Relaxed structures: P4/mbm YB4(100) on Fdd2 Ag2O3(110)

2 cells of YB4(100) on 2 of Ag2O3(110), with [010] along [001]; the film is strained by +3.5% and +2.1% in the plane and −1.0% along its normal. The learned potential PET-MAD placed the film on the substrate, for up to three pairs of terminations. DFT then relaxed up to 6 Å on each side of the interface, with the rest of the substrate held and the rest of the film rigid, and the same atoms of each slab alone.

The interface (48 Ag, 64 B, 72 O and 16 Y atoms), relaxed in r2SCAN+rVV10:
200
Lattice="7.2418 0 0 0 8.3094 0 0 0 51.84" pbc="T T F"
O 3.3 2.692 6.688
O 6.921 2.692 6.688
Ag 1.516 2.508 7.401
Ag 5.137 2.508 7.401
O 1.356 4.848 7.995
O 4.977 4.848 7.995
O 2.186 0.571 8.175
O 5.807 0.571 8.175
Ag 1.597 6.896 8.241
Ag 5.217 6.896 8.241
O 0.461 2.494 9.323
O 4.081 2.494 9.323
Ag 3.594 4.428 9.377
Ag 7.215 4.428 9.377
O 3.266 6.417 9.505
O 6.887 6.417 9.505
Ag 2.681 1.221 10.025
Ag 6.302 1.221 10.025
O 1.444 8.162 10.736
O 5.065 8.162 10.736
O 2.31 4.089 10.838
O 5.931 4.089 10.838
Ag 2.726 6.855 11.44
Ag 6.347 6.855 11.44
O 3.204 1.684 11.972
O 6.824 1.684 11.972
Ag 0.004 3.645 12.218
Ag 3.625 3.645 12.218
O 0.492 5.615 12.268
O 4.112 5.615 12.268
O 2.302 7.492 13.328
O 5.923 7.492 13.328
Ag 1.815 1.153 13.378
Ag 5.436 1.153 13.378
O 1.397 3.11 13.608
O 5.018 3.11 13.608
Ag 0.909 6.242 14.137
Ag 4.53 6.242 14.137
O 0.562 0.748 14.832
O 4.183 0.748 14.832
O 3.278 4.902 14.832
O 6.899 4.902 14.832
Ag 0.909 3.563 15.526
Ag 4.53 3.563 15.526
O 1.397 6.694 16.055
O 5.018 6.694 16.055
Ag 1.815 0.343 16.285
Ag 5.436 0.343 16.285
O 2.302 2.312 16.335
O 5.923 2.312 16.335
O 0.492 4.189 17.395
O 4.112 4.189 17.395
Ag 0.004 6.159 17.445
Ag 3.625 6.159 17.445
O 3.207 8.117 17.675
O 6.828 8.117 17.675
Ag 2.72 2.939 18.203
Ag 6.341 2.939 18.203
O 1.468 1.599 18.898
O 5.089 1.599 18.898
O 2.373 5.754 18.898
O 5.994 5.754 18.898
Ag 2.72 0.26 19.592
Ag 6.341 0.26 19.592
O 3.207 3.391 20.121
O 6.828 3.391 20.121
Ag 0.004 5.349 20.351
Ag 3.625 5.349 20.351
O 0.492 7.319 20.401
O 4.112 7.319 20.401
O 2.302 0.887 21.461
O 5.923 0.887 21.461
Ag 1.815 2.856 21.511
Ag 5.436 2.856 21.511
O 1.397 4.814 21.741
O 5.018 4.814 21.741
Ag 0.909 7.945 22.27
Ag 4.53 7.945 22.27
O 0.562 2.451 22.964
O 4.183 2.451 22.964
O 3.278 6.606 22.964
O 6.899 6.606 22.964
Ag 0.909 5.266 23.659
Ag 4.53 5.266 23.659
O 1.397 0.088 24.188
O 5.018 0.088 24.188
Ag 1.815 2.046 24.418
Ag 5.436 2.046 24.418
O 2.302 4.016 24.468
O 5.923 4.016 24.468
O 0.486 5.888 25.511
O 4.073 5.876 25.521
Ag 3.597 7.862 25.511
Ag 0.017 7.855 25.569
O 3.167 1.538 25.824
O 6.835 1.509 25.816
Ag 6.329 4.688 26.343
Ag 2.644 4.656 26.384
O 2.292 7.351 26.849
O 6.027 7.371 26.999
O 5.091 3.332 27.132
O 1.431 3.323 27.251
Ag 6.389 1.92 27.749
Ag 2.709 1.894 27.778
O 4.17 0.639 28.168
O 6.688 5.186 28.299
O 2.965 5.188 28.391
Ag 3.457 7.112 28.385
Ag 7.194 7.082 28.532
O 0.467 0.689 28.566
Ag 4.629 4.07 29.065
Ag 0.836 3.966 29.394
O 5.961 2.47 29.728
O 2.438 2.217 29.897
Ag 4.944 0.754 30.164
O 1.029 6.964 30.305
O 4.29 7.168 30.27
Ag 0.803 0.837 30.757
O 4.223 4.58 31.09
Y 2.672 6.372 31.397
O 1.47 4.382 31.591
Y 3.031 2.764 31.803
B 5.18 0.706 32.198
B 4.976 4.743 32.23
B 1.045 4.654 32.877
B 1.035 0.705 32.985
B 6.6 0.671 33.144
B 6.527 4.772 33.126
B 5.317 6.037 33.341
B 5.329 7.73 33.337
B 5.334 1.899 33.417
B 5.31 3.57 33.445
B 4.069 0.646 33.568
B 4.043 4.816 33.732
B 2.373 0.657 33.927
B 2.312 4.82 34.045
B 5.534 0.641 34.618
B 5.549 4.835 34.641
Y 0.33 6.842 34.636
Y 0.316 2.788 34.7
B 1.943 0.656 35.639
Y 3.951 2.769 35.638
Y 3.938 6.876 35.595
B 1.923 4.837 35.689
B 5.898 0.653 36.306
B 5.92 4.844 36.318
B 0.391 0.662 36.629
B 0.394 4.827 36.664
B 1.652 1.895 36.892
B 1.658 3.586 36.919
B 1.657 6.056 36.923
B 1.655 7.741 36.894
B 2.917 0.664 37.183
B 2.918 4.83 37.191
B 4.638 0.689 37.511
B 4.638 4.844 37.511
B 1.388 0.659 38.155
Y 6.579 2.745 38.176
B 1.388 4.814 38.155
Y 6.579 6.9 38.176
B 5.008 0.658 39.185
Y 2.955 2.747 39.165
B 5.008 4.812 39.185
Y 2.955 6.902 39.165
B 1.02 0.688 39.83
B 1.02 4.842 39.83
B 6.539 0.678 40.158
B 6.539 4.833 40.158
B 5.276 1.904 40.434
B 5.278 3.586 40.432
B 5.276 6.059 40.434
B 5.278 7.741 40.432
B 4.013 0.667 40.682
B 4.013 4.822 40.682
B 2.304 0.672 41.034
B 2.304 4.827 41.034
B 5.534 0.67 41.653
Y 0.372 2.754 41.679
B 5.534 4.825 41.653
Y 0.372 6.908 41.679
B 1.889 0.672 42.704
Y 3.883 2.746 42.706
B 1.889 4.827 42.704
Y 3.883 6.901 42.706
B 5.888 0.674 43.349
B 5.888 4.829 43.349
B 0.36 0.67 43.602
B 0.36 4.825 43.602
B 1.637 1.903 43.992
B 1.635 3.595 43.99
B 1.637 6.057 43.992
B 1.635 7.749 43.99
B 2.865 0.671 44.305
B 4.548 0.672 44.316
B 2.865 4.826 44.305
B 4.548 4.826 44.316
Y 6.694 2.751 45.099
Y 6.694 6.906 45.099
B 1.215 0.671 45.157
B 1.215 4.826 45.157

The slab of Fdd2 Ag2O3(110) alone (48 Ag and 72 O atoms), relaxed in r2SCAN+rVV10:
120
Lattice="7.2418 0 0 0 8.3094 0 0 0 38.4" pbc="T T F"
O 3.3 2.692 7.02
O 6.921 2.692 7.02
Ag 1.516 2.508 7.733
Ag 5.137 2.508 7.733
O 1.356 4.848 8.327
O 4.977 4.848 8.327
O 2.186 0.571 8.507
O 5.807 0.571 8.507
Ag 1.597 6.896 8.573
Ag 5.217 6.896 8.573
O 0.461 2.494 9.655
O 4.081 2.494 9.655
Ag 3.594 4.428 9.709
Ag 7.215 4.428 9.709
O 3.266 6.417 9.837
O 6.887 6.417 9.837
Ag 2.681 1.221 10.357
Ag 6.302 1.221 10.357
O 1.444 8.162 11.068
O 5.065 8.162 11.068
O 2.31 4.089 11.17
O 5.931 4.089 11.17
Ag 2.726 6.855 11.772
Ag 6.347 6.855 11.772
O 3.204 1.684 12.304
O 6.824 1.684 12.304
Ag 0.004 3.645 12.55
Ag 3.625 3.645 12.55
O 0.492 5.615 12.6
O 4.112 5.615 12.6
Ag 1.815 1.153 13.71
Ag 5.436 1.153 13.71
O 2.302 7.492 13.66
O 5.923 7.492 13.66
O 1.397 3.11 13.941
O 5.018 3.11 13.941
Ag 0.909 6.242 14.469
Ag 4.53 6.242 14.469
O 0.562 0.748 15.164
O 4.183 0.748 15.164
O 3.278 4.902 15.164
O 6.899 4.902 15.164
Ag 0.909 3.563 15.858
Ag 4.53 3.563 15.858
O 1.397 6.694 16.387
O 5.018 6.694 16.387
Ag 1.815 0.343 16.617
Ag 5.436 0.343 16.617
O 2.302 2.312 16.667
O 5.923 2.312 16.667
O 0.492 4.189 17.727
O 4.112 4.189 17.727
Ag 0.004 6.159 17.777
Ag 3.625 6.159 17.777
O 3.207 8.117 18.007
O 6.828 8.117 18.007
Ag 2.72 2.939 18.536
Ag 6.341 2.939 18.536
O 1.468 1.599 19.23
O 5.089 1.599 19.23
O 2.373 5.754 19.23
O 5.994 5.754 19.23
Ag 2.72 0.26 19.924
Ag 6.341 0.26 19.924
O 3.207 3.391 20.453
O 6.828 3.391 20.453
Ag 0.004 5.349 20.683
Ag 3.625 5.349 20.683
O 0.492 7.319 20.733
O 4.112 7.319 20.733
O 2.302 0.887 21.793
O 5.923 0.887 21.793
Ag 1.815 2.856 21.843
Ag 5.436 2.856 21.843
O 1.397 4.814 22.073
O 5.018 4.814 22.073
Ag 0.909 7.945 22.602
Ag 4.53 7.945 22.602
O 0.562 2.451 23.297
O 4.183 2.451 23.297
O 3.278 6.606 23.297
O 6.899 6.606 23.297
Ag 0.909 5.266 23.991
Ag 4.53 5.266 23.991
O 1.397 0.088 24.52
O 5.018 0.088 24.52
Ag 1.815 2.046 24.75
Ag 5.436 2.046 24.75
O 2.302 4.016 24.8
O 5.923 4.016 24.8
O 0.49 5.888 25.868
O 4.112 5.888 25.868
Ag 0.007 7.857 25.916
Ag 3.629 7.856 25.916
O 3.222 1.509 26.118
O 6.843 1.51 26.118
Ag 2.719 4.653 26.684
Ag 6.338 4.653 26.684
O 1.467 3.295 27.374
O 5.085 3.295 27.372
O 2.403 7.511 27.404
O 6.022 7.512 27.403
Ag 2.69 1.907 28.008
Ag 6.31 1.908 28.006
O 3.259 5.143 28.596
O 6.877 5.143 28.596
Ag 0.07 7.087 28.845
Ag 3.692 7.086 28.847
O 0.461 0.759 29.008
O 4.082 0.757 29.011
O 2.349 2.618 29.928
O 5.971 2.616 29.927
Ag 1.905 4.701 30.027
Ag 5.527 4.702 30.03
O 1.378 6.583 30.226
O 5 6.586 30.229
Ag 0.536 2.186 30.487
Ag 4.158 2.191 30.487
O 4.242 3.949 31.361
O 0.615 3.951 31.353

The strained slab of P4/mbm YB4(100) alone (64 B and 16 Y atoms), relaxed in r2SCAN+rVV10:
80
Lattice="7.2418 0 0 0 8.3094 0 0 0 26.88" pbc="T T F"
B 4.824 0.67 6.919
B 4.824 4.825 6.918
Y 3.123 2.745 6.96
Y 3.123 6.905 6.96
B 0.91 0.669 7.832
B 6.479 0.67 7.8
B 0.908 4.824 7.837
B 6.478 4.824 7.801
B 5.241 1.898 8.107
B 5.241 3.597 8.107
B 5.24 6.053 8.107
B 5.242 7.751 8.107
B 3.985 0.67 8.499
B 3.985 4.825 8.498
B 2.284 0.668 8.759
B 2.285 4.823 8.758
B 5.495 0.67 9.397
Y 0.257 2.744 9.375
B 5.495 4.825 9.397
Y 0.257 6.903 9.375
B 1.908 0.666 10.445
Y 3.944 2.748 10.425
B 1.907 4.821 10.445
Y 3.944 6.904 10.425
B 5.901 0.672 11.072
B 5.901 4.827 11.072
B 0.371 0.667 11.429
B 0.371 4.822 11.429
B 1.627 1.896 11.67
B 1.628 3.589 11.67
B 1.627 6.05 11.67
B 1.629 7.744 11.67
B 2.899 0.671 11.948
B 2.899 4.826 11.947
B 4.623 0.689 12.281
B 4.623 4.844 12.281
B 1.373 0.659 12.925
Y 6.564 2.745 12.946
B 1.373 4.814 12.925
Y 6.564 6.9 12.946
Y 2.94 2.747 13.935
Y 2.94 6.902 13.935
B 4.993 0.657 13.955
B 4.993 4.812 13.955
B 1.005 0.688 14.6
B 1.005 4.842 14.6
B 6.524 0.678 14.928
B 6.524 4.833 14.928
B 5.261 1.904 15.204
B 5.263 3.586 15.202
B 5.261 6.059 15.204
B 5.263 7.74 15.202
B 3.999 0.667 15.452
B 3.999 4.822 15.452
B 2.289 0.672 15.804
B 2.289 4.827 15.804
B 5.519 0.67 16.423
Y 0.357 2.753 16.449
B 5.519 4.825 16.423
Y 0.357 6.908 16.449
B 1.874 0.672 17.474
Y 3.868 2.746 17.476
B 1.874 4.826 17.474
Y 3.868 6.901 17.476
B 5.873 0.674 18.119
B 5.873 4.829 18.119
B 0.345 0.67 18.372
B 0.345 4.825 18.372
B 1.622 1.902 18.762
B 1.62 3.595 18.76
B 1.622 6.057 18.762
B 1.62 7.749 18.76
B 2.85 0.671 19.075
B 4.533 0.672 19.086
B 2.85 4.826 19.075
B 4.533 4.826 19.086
B 1.2 0.671 19.927
Y 6.679 2.751 19.869
B 1.2 4.826 19.927
Y 6.679 6.906 19.869
